Relaxed structures: I-42m Cu2ZnSiTe4(001) on P-3m1 CaMg2N2(0001)

3 cells of Cu2ZnSiTe4(001) on 10 of CaMg2N2(0001), with [010] along [1-100]; the film is strained by +2.5% and −1.4% in the plane and −0.7% along its normal. The learned potential PET-MAD placed the film on the substrate, for up to three pairs of terminations. DFT then relaxed up to 6 Å on each side of the interface, with the rest of the substrate held and the rest of the film rigid, and the same atoms of each slab alone.

The interface (30 Ca, 24 Cu, 60 Mg, 60 N, 12 Si, 48 Te and 12 Zn atoms), relaxed in r2SCAN+rVV10:
246
Lattice="0 6.1023 0 -17.6157 0 0 0 0 53.76" pbc="T T F"
Mg -15.854 1.019 6.831
Mg -12.331 1.019 6.831
Mg -8.808 1.019 6.831
Mg -5.285 1.019 6.831
Mg -1.761 1.019 6.831
Mg -14.092 4.07 6.831
Mg -10.569 4.07 6.831
Mg -7.046 4.07 6.831
Mg -3.523 4.07 6.831
Mg 0 4.07 6.831
N -14.092 2.035 7.423
N -10.569 2.035 7.423
N -7.046 2.035 7.423
N -3.522 2.035 7.423
N 0.001 2.035 7.423
N -15.853 5.086 7.423
N -12.33 5.086 7.423
N -8.807 5.086 7.423
N -5.284 5.086 7.423
N -1.761 5.086 7.423
Ca -17.609 0.004 9.025
Ca -14.086 0.004 9.025
Ca -10.563 0.004 9.025
Ca -7.04 0.004 9.025
Ca -3.517 0.004 9.025
Ca -15.847 3.055 9.025
Ca -12.324 3.055 9.025
Ca -8.801 3.055 9.025
Ca -5.278 3.055 9.025
Ca -1.755 3.055 9.025
N -15.853 1.017 10.65
N -12.33 1.017 10.65
N -8.807 1.017 10.65
N -5.284 1.017 10.65
N -1.761 1.017 10.65
N -14.092 4.068 10.65
N -10.568 4.068 10.65
N -7.045 4.068 10.65
N -3.522 4.068 10.65
N 0.001 4.068 10.65
Mg -14.092 2.034 11.196
Mg -10.569 2.034 11.196
Mg -7.046 2.034 11.196
Mg -3.522 2.034 11.196
Mg 0.001 2.034 11.196
Mg -15.853 5.085 11.196
Mg -12.33 5.085 11.196
Mg -8.807 5.085 11.196
Mg -5.284 5.085 11.196
Mg -1.761 5.085 11.196
Mg -15.854 1.017 12.885
Mg -12.331 1.017 12.885
Mg -8.808 1.017 12.885
Mg -5.285 1.017 12.885
Mg -1.762 1.017 12.885
Mg -14.093 4.068 12.885
Mg -10.569 4.068 12.885
Mg -7.046 4.068 12.885
Mg -3.523 4.068 12.885
Mg 0 4.068 12.885
N -14.093 2.034 13.443
N -10.569 2.034 13.443
N -7.046 2.034 13.443
N -3.523 2.034 13.443
N 0 2.034 13.443
N -15.854 5.085 13.443
N -12.331 5.085 13.443
N -8.808 5.085 13.443
N -5.285 5.085 13.443
N -1.762 5.085 13.443
Ca -14.093 0 15.06
Ca -10.569 0 15.06
Ca -7.046 0 15.06
Ca -3.523 0 15.06
Ca 0 0 15.06
Ca -15.854 3.051 15.06
Ca -12.331 3.051 15.06
Ca -8.808 3.051 15.06
Ca -5.285 3.051 15.06
Ca -1.762 3.051 15.06
N -15.854 1.017 16.676
N -12.331 1.017 16.676
N -8.808 1.017 16.676
N -5.285 1.017 16.676
N -1.762 1.017 16.676
N -14.093 4.068 16.676
N -10.569 4.068 16.676
N -7.046 4.068 16.676
N -3.523 4.068 16.676
N 0 4.068 16.676
Mg -14.093 2.034 17.235
Mg -10.569 2.034 17.235
Mg -7.046 2.034 17.235
Mg -3.523 2.034 17.235
Mg 0 2.034 17.235
Mg -15.854 5.085 17.235
Mg -12.331 5.085 17.235
Mg -8.808 5.085 17.235
Mg -5.285 5.085 17.235
Mg -1.762 5.085 17.235
Mg -15.846 1.028 18.938
Mg -12.336 1.013 18.941
Mg -8.807 1.022 18.93
Mg -5.282 1.028 18.925
Mg -1.769 1.026 18.917
Mg -17.613 4.066 18.93
Mg -14.09 4.063 18.94
Mg -10.568 4.052 18.933
Mg -7.047 4.064 18.935
Mg -3.526 4.067 18.92
N -14.079 2.04 19.511
N -10.577 2.028 19.51
N -7.05 2.037 19.475
N -3.523 2.042 19.484
N -0.002 2.038 19.468
N -15.844 5.087 19.482
N -12.324 5.068 19.516
N -8.822 5.08 19.481
N -5.279 5.088 19.475
N -1.769 5.087 19.471
Ca -0.025 0.038 21.034
Ca -14.099 0.018 21.109
Ca -10.556 0.011 21.058
Ca -7.025 0.022 21.055
Ca -3.526 0.027 21.072
Ca -8.769 3.017 21.148
Ca -5.29 3.043 21.137
Ca -1.751 3.04 21.111
Ca -15.881 3.05 21.146
Ca -12.323 2.997 21.153
N -12.332 0.968 22.587
N -8.787 0.99 22.565
N -5.283 1.031 22.572
N -1.752 1.011 22.568
N -15.875 1.067 22.568
N -7.023 4.069 22.628
N -0.029 4.073 22.615
N -14.138 4.101 22.942
N -3.528 4.059 22.891
N -10.548 3.966 22.995
Mg -3.507 1.898 23.331
Mg -7.027 2.018 23.342
Mg -0.022 2.036 23.321
Mg -16.025 5.227 23.258
Mg -8.651 5.173 23.296
Mg -5.356 5.17 23.299
Mg -1.67 5.158 23.29
Mg -10.56 1.806 23.355
Mg -14.102 1.907 23.374
Mg -12.311 5.136 23.41
Cu -3.525 4.07 24.847
Cu -10.028 3.808 24.876
Cu -14.511 4.088 24.869
Te -1.965 2.454 26.145
Te -8.039 2.606 26.114
Te -16.441 5.543 26.157
Te -4.926 5.722 26.25
Te -10.77 5.832 26.208
Te -13.531 2.289 26.307
Si -15.144 0.971 27.741
Si -3.389 1.024 27.725
Si -9.265 1.063 27.742
Zn -12.168 4.124 27.728
Zn -6.407 4.054 27.696
Zn -0.448 4.055 27.677
Te -16.576 2.471 29.242
Te -4.847 2.498 29.23
Te -1.961 5.632 29.234
Te -10.7 2.515 29.278
Te -13.718 5.625 29.285
Te -7.862 5.662 29.261
Cu -12.21 1.017 30.674
Cu -6.338 1.017 30.674
Cu -0.466 1.017 30.674
Cu -15.15 4.064 30.652
Cu -9.278 4.064 30.652
Cu -3.406 4.064 30.652
Te -13.637 2.596 32.076
Te -7.765 2.596 32.076
Te -1.893 2.596 32.076
Te -16.66 5.536 32.076
Te -10.788 5.536 32.076
Te -4.916 5.536 32.076
Zn -15.151 1.017 33.601
Zn -9.28 1.017 33.601
Zn -3.408 1.017 33.601
Si -12.212 4.065 33.607
Si -6.34 4.065 33.607
Si -0.469 4.065 33.607
Te -16.657 2.594 35.138
Te -10.785 2.594 35.138
Te -4.913 2.594 35.138
Te -13.641 5.54 35.13
Te -7.769 5.54 35.13
Te -1.897 5.54 35.13
Cu -12.214 1.013 36.536
Cu -6.342 1.013 36.536
Cu -0.47 1.013 36.536
Cu -15.146 4.068 36.559
Cu -9.274 4.068 36.559
Cu -3.402 4.068 36.559
Te -13.724 2.485 37.96
Te -7.852 2.485 37.96
Te -1.98 2.485 37.96
Te -16.573 5.647 37.96
Te -10.701 5.647 37.96
Te -4.829 5.647 37.96
Si -15.148 1.014 39.491
Si -9.276 1.014 39.491
Si -3.405 1.014 39.491
Zn -12.216 4.068 39.485
Zn -6.344 4.068 39.485
Zn -0.472 4.068 39.485
Te -16.577 2.489 41.014
Te -10.705 2.489 41.014
Te -4.833 2.489 41.014
Te -13.721 5.645 41.023
Te -7.849 5.645 41.023
Te -1.978 5.645 41.023
Cu -12.21 1.017 42.443
Cu -6.338 1.017 42.443
Cu -0.466 1.017 42.443
Cu -15.15 4.064 42.42
Cu -9.278 4.064 42.42
Cu -3.406 4.064 42.42
Te -13.636 2.575 43.847
Te -7.764 2.575 43.847
Te -1.892 2.575 43.847
Te -16.665 5.558 43.848
Te -10.793 5.558 43.848
Te -4.921 5.558 43.848
Zn -15.156 1.016 45.445
Zn -9.284 1.016 45.445
Zn -3.412 1.016 45.445
Si -12.215 4.066 45.364
Si -6.343 4.066 45.364
Si -0.471 4.066 45.364
Te -16.506 2.823 46.936
Te -10.634 2.823 46.936
Te -4.762 2.823 46.936
Te -13.786 5.322 46.936
Te -7.914 5.322 46.936
Te -2.042 5.322 46.936
Cu -12.223 1.031 46.987
Cu -6.351 1.031 46.987
Cu -0.479 1.031 46.987

The strained slab of I-42m Cu2ZnSiTe4(001) alone (24 Cu, 12 Si, 48 Te and 12 Zn atoms), relaxed in r2SCAN+rVV10:
96
Lattice="0 6.1023 0 -17.6157 0 0 0 0 34.56" pbc="T T F"
Cu -15.162 4.063 6.786
Cu -9.289 4.064 6.786
Cu -3.418 4.063 6.785
Te -13.579 2.276 6.884
Te -7.705 2.278 6.884
Te -1.834 2.277 6.882
Te -16.728 5.864 6.884
Te -10.854 5.865 6.886
Te -4.982 5.865 6.883
Zn -12.214 4.067 8.395
Zn -6.34 4.069 8.395
Zn -0.47 4.067 8.395
Si -15.149 1.014 8.47
Si -9.275 1.016 8.47
Si -3.404 1.016 8.47
Te -16.569 2.507 9.992
Te -10.697 2.507 9.991
Te -4.825 2.507 9.991
Te -13.727 5.627 9.994
Te -7.855 5.627 9.994
Te -1.983 5.627 9.994
Cu -12.209 1.018 11.41
Cu -6.337 1.018 11.41
Cu -0.465 1.018 11.41
Cu -15.149 4.065 11.387
Cu -9.277 4.065 11.387
Cu -3.405 4.065 11.387
Te -13.636 2.596 12.811
Te -7.764 2.596 12.811
Te -1.892 2.596 12.811
Te -16.659 5.537 12.811
Te -10.787 5.537 12.811
Te -4.916 5.537 12.811
Zn -15.151 1.018 14.336
Zn -9.279 1.018 14.336
Zn -3.407 1.018 14.336
Si -12.211 4.066 14.342
Si -6.34 4.066 14.342
Si -0.468 4.066 14.342
Te -16.656 2.594 15.874
Te -10.784 2.594 15.874
Te -4.913 2.594 15.874
Te -13.64 5.541 15.865
Te -7.768 5.541 15.865
Te -1.896 5.541 15.865
Cu -12.213 1.014 17.271
Cu -6.341 1.014 17.271
Cu -0.469 1.014 17.271
Cu -15.145 4.069 17.294
Cu -9.273 4.069 17.294
Cu -3.401 4.069 17.294
Te -13.723 2.486 18.695
Te -7.851 2.486 18.695
Te -1.98 2.486 18.695
Te -16.572 5.647 18.695
Te -10.7 5.647 18.695
Te -4.828 5.647 18.695
Si -15.147 1.015 20.226
Si -9.275 1.015 20.226
Si -3.404 1.015 20.226
Zn -12.215 4.069 20.22
Zn -6.343 4.069 20.22
Zn -0.471 4.069 20.22
Te -16.576 2.49 21.749
Te -10.704 2.49 21.749
Te -4.832 2.49 21.749
Te -13.72 5.645 21.758
Te -7.849 5.645 21.758
Te -1.977 5.645 21.758
Cu -12.209 1.018 23.178
Cu -6.337 1.018 23.178
Cu -0.465 1.018 23.178
Cu -15.149 4.065 23.155
Cu -9.277 4.065 23.155
Cu -3.405 4.065 23.155
Te -13.635 2.576 24.582
Te -7.763 2.576 24.582
Te -1.891 2.576 24.582
Te -16.664 5.558 24.583
Te -10.792 5.558 24.583
Te -4.92 5.558 24.583
Si -12.214 4.066 26.1
Si -6.342 4.066 26.1
Si -0.47 4.066 26.1
Zn -15.155 1.016 26.18
Zn -9.283 1.016 26.18
Zn -3.411 1.016 26.18
Cu -12.222 1.031 27.723
Cu -6.35 1.031 27.723
Cu -0.478 1.031 27.723
Te -16.505 2.823 27.671
Te -10.633 2.823 27.671
Te -4.761 2.823 27.671
Te -13.785 5.322 27.671
Te -7.913 5.322 27.671
Te -2.041 5.322 27.671
